Relaxed surfaces of YCu9Sn2 (P4/mbm)

Miller indices refer to the conventional cell with roughly a = 8.5 Å, c = 5.0 Å. A slab's termination, or an adsorbate's site, needn't be the most stable one. Unless it was free, the lattice is the bulk crystal's, which may come from another functional.

A (110) slab (36 Cu, 8 Sn and 4 Y atoms), relaxed in RPBE with the first 24 atoms held:
48
Lattice="5.0926 0 0 0 12.0963 0 0 0 25.9903" pbc="T T F"
Sn 0 1.526 6.291
Cu 2.546 3.024 6.266
Sn 0 4.523 6.291
Cu 1.249 6.908 6.65
Cu 3.843 6.908 6.65
Cu 2.546 9.072 6.57
Cu 1.249 11.236 6.65
Cu 3.843 11.236 6.65
Cu 2.546 0.92 7.802
Cu 2.546 5.128 7.802
Sn 0 9.072 7.759
Cu 1.248 3.024 8.462
Cu 3.845 3.024 8.462
Cu 2.546 7.618 8.677
Cu 2.546 10.526 8.677
Y 0 0 9.424
Y 0 6.048 9.424
Cu 2.546 1.618 10.25
Cu 2.546 4.43 10.25
Cu 1.252 9.072 10.365
Cu 3.841 9.072 10.365
Sn 0 3.024 10.877
Cu 2.546 6.874 11.042
Cu 2.546 11.27 11.042
Cu 1.253 0.936 12.447
Cu 3.839 0.936 12.447
Cu 2.546 3.024 12.432
Cu 1.253 5.112 12.447
Cu 3.839 5.112 12.447
Sn 0 7.506 12.424
Sn 0 10.638 12.424
Cu 2.546 9.072 12.474
Cu 2.546 6.889 13.855
Cu 2.546 11.256 13.855
Sn 0 3.024 14.06
Cu 2.546 1.634 14.612
Cu 2.546 4.414 14.612
Cu 1.237 9.072 14.573
Cu 3.856 9.072 14.573
Y 0 6.142 15.429
Y 0 12.003 15.429
Cu 2.546 7.744 16.36
Cu 2.546 10.4 16.36
Cu 1.288 3.024 16.462
Cu 3.804 3.024 16.462
Cu 2.546 0.774 16.899
Cu 2.546 5.274 16.899
Sn 0 9.072 17.057

A (110) slab (36 Cu, 8 Sn and 4 Y atoms), relaxed in RPBE with the first 24 atoms held:
48
Lattice="5.0926 0 0 0 12.0963 0 0 0 25.9903" pbc="T T F"
Sn 0 9.072 6.445
Cu 2.546 0.775 6.591
Cu 2.546 5.273 6.591
Cu 1.284 3.024 7.045
Cu 3.808 3.024 7.045
Cu 2.546 7.744 7.136
Cu 2.546 10.401 7.136
Y 0 6.13 8.052
Y 0 12.015 8.052
Cu 2.546 1.634 8.875
Cu 2.546 4.414 8.875
Cu 1.241 9.072 8.928
Cu 3.852 9.072 8.928
Sn 0 3.024 9.471
Cu 2.546 6.874 9.636
Cu 2.546 11.27 9.636
Cu 1.252 0.941 11.042
Cu 3.841 0.941 11.042
Cu 2.546 3.024 11.042
Cu 1.252 5.107 11.042
Cu 3.841 5.107 11.042
Sn 0 7.501 11.042
Cu 2.546 9.072 11.042
Sn 0 10.643 11.042
Cu 2.546 6.881 12.402
Cu 2.546 11.264 12.402
Sn 0 3.024 12.616
Cu 2.546 1.632 13.227
Cu 2.546 4.416 13.227
Cu 1.24 9.072 13.188
Cu 3.853 9.072 13.188
Y 0 0.026 14.031
Y 0 6.023 14.031
Cu 2.546 7.574 14.795
Cu 2.546 10.571 14.795
Cu 1.247 3.024 15.027
Cu 3.845 3.024 15.027
Cu 2.546 0.929 15.683
Cu 2.546 5.119 15.683
Sn 0 9.072 15.752
Cu 1.25 6.902 16.831
Cu 3.843 6.902 16.831
Cu 1.25 11.242 16.831
Cu 3.843 11.242 16.831
Cu 2.546 9.072 16.876
Sn 0 1.526 17.196
Cu 2.546 3.024 17.223
Sn 0 4.523 17.196

A (110) slab with O added as an adsorbate (72 Cu, 1 O, 16 Sn and 8 Y atoms), relaxed in RPBE with the first 48 atoms held:
97
Lattice="10.1853 0 0 0 12.0963 0 0 0 25.9903" pbc="T T F"
Sn 0 1.526 6.291
Sn 5.093 1.526 6.291
Cu 2.546 3.024 6.266
Cu 7.639 3.024 6.266
Sn 0 4.523 6.291
Sn 5.093 4.523 6.291
Cu 1.249 6.908 6.65
Cu 3.843 6.908 6.65
Cu 6.342 6.908 6.65
Cu 8.936 6.908 6.65
Cu 2.546 9.072 6.57
Cu 7.639 9.072 6.57
Cu 1.249 11.236 6.65
Cu 3.843 11.236 6.65
Cu 6.342 11.236 6.65
Cu 8.936 11.236 6.65
Cu 2.546 0.92 7.802
Cu 7.639 0.92 7.802
Cu 2.546 5.128 7.802
Cu 7.639 5.128 7.802
Sn 0 9.072 7.759
Sn 5.093 9.072 7.759
Cu 1.248 3.024 8.462
Cu 3.845 3.024 8.462
Cu 6.341 3.024 8.462
Cu 8.937 3.024 8.462
Cu 2.546 7.618 8.677
Cu 7.639 7.618 8.677
Cu 2.546 10.526 8.677
Cu 7.639 10.526 8.677
Y 0 0 9.424
Y 5.093 0 9.424
Y 0 6.048 9.424
Y 5.093 6.048 9.424
Cu 2.546 1.618 10.25
Cu 7.639 1.618 10.25
Cu 2.546 4.43 10.25
Cu 7.639 4.43 10.25
Cu 1.252 9.072 10.365
Cu 3.841 9.072 10.365
Cu 6.345 9.072 10.365
Cu 8.933 9.072 10.365
Sn 0 3.024 10.877
Sn 5.093 3.024 10.877
Cu 2.546 6.874 11.042
Cu 7.639 6.874 11.042
Cu 2.546 11.27 11.042
Cu 7.639 11.27 11.042
Cu 1.255 0.917 12.447
Cu 8.93 0.917 12.447
Cu 2.532 3.015 12.429
Cu 7.653 3.015 12.429
Cu 3.837 5.113 12.43
Cu 6.348 5.113 12.43
Sn 0 7.494 12.424
Sn 5.093 7.509 12.421
Sn 0 10.622 12.418
Cu 3.842 0.936 12.451
Cu 6.343 0.936 12.451
Cu 1.26 5.105 12.475
Cu 8.925 5.105 12.475
Cu 2.567 9.071 12.475
Cu 7.618 9.071 12.475
Sn 5.093 10.641 12.491
Cu 2.547 6.859 13.869
Cu 7.639 6.859 13.869
Cu 2.594 11.251 13.882
Cu 7.591 11.251 13.882
Sn 0 3.029 14.029
Sn 5.093 3.053 14.028
Cu 2.528 1.625 14.606
Cu 7.657 1.625 14.606
Cu 2.625 4.357 14.64
Cu 7.561 4.357 14.64
Cu 3.853 9.046 14.596
Cu 6.332 9.046 14.596
Cu 1.238 9.05 14.555
Cu 8.947 9.05 14.555
Y 0 6.13 15.419
Y 5.093 6.128 15.433
Y 0 11.984 15.391
Y 5.093 0.055 15.774
Cu 1.258 3.026 16.424
Cu 8.927 3.026 16.424
Cu 2.539 7.717 16.367
Cu 7.646 7.717 16.367
Cu 2.508 10.36 16.376
Cu 7.677 10.36 16.376
Cu 3.75 2.952 16.535
Cu 6.435 2.952 16.535
Cu 2.31 0.72 16.897
Cu 7.875 0.72 16.897
Cu 2.542 5.261 16.881
Cu 7.643 5.261 16.881
Sn 0 9.059 17.041
O 5.093 1.637 17.148
Sn 5.093 9.019 17.065

A (110) slab with O added as an adsorbate (72 Cu, 1 O, 16 Sn and 8 Y atoms), relaxed in RPBE with the first 48 atoms held:
97
Lattice="10.1853 0 0 0 12.0963 0 0 0 25.9903" pbc="T T F"
Sn 0 1.526 6.291
Sn 5.093 1.526 6.291
Cu 2.546 3.024 6.266
Cu 7.639 3.024 6.266
Sn 0 4.523 6.291
Sn 5.093 4.523 6.291
Cu 1.249 6.908 6.65
Cu 3.843 6.908 6.65
Cu 6.342 6.908 6.65
Cu 8.936 6.908 6.65
Cu 2.546 9.072 6.57
Cu 7.639 9.072 6.57
Cu 1.249 11.236 6.65
Cu 3.843 11.236 6.65
Cu 6.342 11.236 6.65
Cu 8.936 11.236 6.65
Cu 2.546 0.92 7.802
Cu 7.639 0.92 7.802
Cu 2.546 5.128 7.802
Cu 7.639 5.128 7.802
Sn 0 9.072 7.759
Sn 5.093 9.072 7.759
Cu 1.248 3.024 8.462
Cu 3.845 3.024 8.462
Cu 6.341 3.024 8.462
Cu 8.937 3.024 8.462
Cu 2.546 7.618 8.677
Cu 7.639 7.618 8.677
Cu 2.546 10.526 8.677
Cu 7.639 10.526 8.677
Y 0 0 9.424
Y 5.093 0 9.424
Y 0 6.048 9.424
Y 5.093 6.048 9.424
Cu 2.546 1.618 10.25
Cu 7.639 1.618 10.25
Cu 2.546 4.43 10.25
Cu 7.639 4.43 10.25
Cu 1.252 9.072 10.365
Cu 3.841 9.072 10.365
Cu 6.345 9.072 10.365
Cu 8.933 9.072 10.365
Sn 0 3.024 10.877
Sn 5.093 3.024 10.877
Cu 2.546 6.874 11.042
Cu 7.639 6.874 11.042
Cu 2.546 11.27 11.042
Cu 7.639 11.27 11.042
Cu 1.249 0.938 12.448
Cu 6.34 0.939 12.435
Cu 8.931 0.938 12.442
Cu 2.547 3.026 12.428
Cu 1.259 5.114 12.441
Cu 8.941 5.107 12.438
Sn 5.09 7.508 12.411
Sn 0.006 10.639 12.422
Sn 5.092 10.635 12.423
Cu 3.835 0.932 12.458
Cu 7.636 3.029 12.45
Cu 3.844 5.11 12.453
Cu 6.356 5.121 12.46
Sn 0.008 7.505 12.487
Cu 2.481 9.07 12.491
Cu 7.667 9.07 12.47
Cu 7.618 11.26 13.838
Cu 2.543 6.883 13.861
Cu 7.692 6.895 13.851
Cu 2.53 11.25 13.866
Sn 5.103 3.013 14.053
Sn 10.179 3.049 14.075
Cu 3.901 9.097 14.511
Cu 2.53 1.639 14.601
Cu 7.642 1.615 14.608
Cu 2.54 4.397 14.613
Cu 7.678 4.434 14.642
Cu 6.365 9.032 14.566
Cu 8.975 9.148 14.586
Cu 1.258 9.024 14.697
Y 5.115 6.097 15.384
Y 5.079 12.027 15.432
Y 10.174 12.046 15.403
Y 0.002 6.201 15.644
Cu 2.772 7.723 16.331
Cu 2.651 10.379 16.344
Cu 7.62 10.414 16.348
Cu 7.532 7.675 16.391
Cu 1.295 3.008 16.473
Cu 3.808 2.965 16.456
Cu 6.362 2.967 16.457
Cu 8.894 2.982 16.469
Cu 2.536 0.745 16.881
Cu 7.631 0.762 16.906
Cu 2.656 5.244 16.895
Cu 7.502 5.148 16.972
Sn 5.167 9.044 17.052
O 9.354 7.273 17.248
Sn 10.161 9.283 17.167

A (110) slab (72 Cu, 16 Sn and 8 Y atoms), relaxed in RPBE with the first 48 atoms held:
96
Lattice="10.1853 0 0 0 12.0963 0 0 0 25.9903" pbc="T T F"
Sn 0 1.526 6.291
Sn 5.093 1.526 6.291
Cu 2.546 3.024 6.266
Cu 7.639 3.024 6.266
Sn 0 4.523 6.291
Sn 5.093 4.523 6.291
Cu 1.249 6.908 6.65
Cu 3.843 6.908 6.65
Cu 6.342 6.908 6.65
Cu 8.936 6.908 6.65
Cu 2.546 9.072 6.57
Cu 7.639 9.072 6.57
Cu 1.249 11.236 6.65
Cu 3.843 11.236 6.65
Cu 6.342 11.236 6.65
Cu 8.936 11.236 6.65
Cu 2.546 0.92 7.802
Cu 7.639 0.92 7.802
Cu 2.546 5.128 7.802
Cu 7.639 5.128 7.802
Sn 0 9.072 7.759
Sn 5.093 9.072 7.759
Cu 1.248 3.024 8.462
Cu 3.845 3.024 8.462
Cu 6.341 3.024 8.462
Cu 8.937 3.024 8.462
Cu 2.546 7.618 8.677
Cu 7.639 7.618 8.677
Cu 2.546 10.526 8.677
Cu 7.639 10.526 8.677
Y 0 0 9.424
Y 5.093 0 9.424
Y 0 6.048 9.424
Y 5.093 6.048 9.424
Cu 2.546 1.618 10.25
Cu 7.639 1.618 10.25
Cu 2.546 4.43 10.25
Cu 7.639 4.43 10.25
Cu 1.252 9.072 10.365
Cu 3.841 9.072 10.365
Cu 6.345 9.072 10.365
Cu 8.933 9.072 10.365
Sn 0 3.024 10.877
Sn 5.093 3.024 10.877
Cu 2.546 6.874 11.042
Cu 7.639 6.874 11.042
Cu 2.546 11.27 11.042
Cu 7.639 11.27 11.042
Cu 1.252 0.939 12.449
Cu 8.933 0.939 12.449
Cu 2.547 3.025 12.435
Cu 7.639 3.025 12.435
Cu 3.84 5.114 12.449
Cu 6.345 5.114 12.449
Sn 0 7.504 12.432
Sn 5.093 7.511 12.431
Sn 0 10.64 12.435
Sn 5.093 10.641 12.433
Cu 3.841 0.938 12.451
Cu 6.345 0.938 12.451
Cu 1.253 5.112 12.452
Cu 8.932 5.112 12.452
Cu 2.549 9.071 12.472
Cu 7.636 9.071 12.472
Cu 2.546 6.888 13.861
Cu 7.639 6.888 13.861
Cu 2.545 11.259 13.855
Cu 7.64 11.259 13.855
Sn 0 3.028 14.069
Sn 5.093 3.028 14.071
Cu 2.542 1.635 14.618
Cu 7.643 1.635 14.618
Cu 2.549 4.417 14.618
Cu 7.636 4.417 14.618
Cu 1.238 9.075 14.577
Cu 3.855 9.08 14.578
Cu 6.33 9.08 14.578
Cu 8.947 9.075 14.577
Y 0 6.139 15.447
Y 5.093 6.146 15.442
Y 5.093 12.024 15.449
Y 0 12.015 15.451
Cu 2.548 7.746 16.362
Cu 7.637 7.746 16.362
Cu 2.545 10.412 16.366
Cu 7.64 10.412 16.366
Cu 1.288 3.03 16.472
Cu 3.807 3.019 16.471
Cu 6.378 3.019 16.471
Cu 8.898 3.03 16.472
Cu 2.546 0.782 16.908
Cu 7.639 0.782 16.908
Cu 2.546 5.278 16.904
Cu 7.64 5.278 16.904
Sn 0 9.082 17.058
Sn 5.093 9.077 17.055
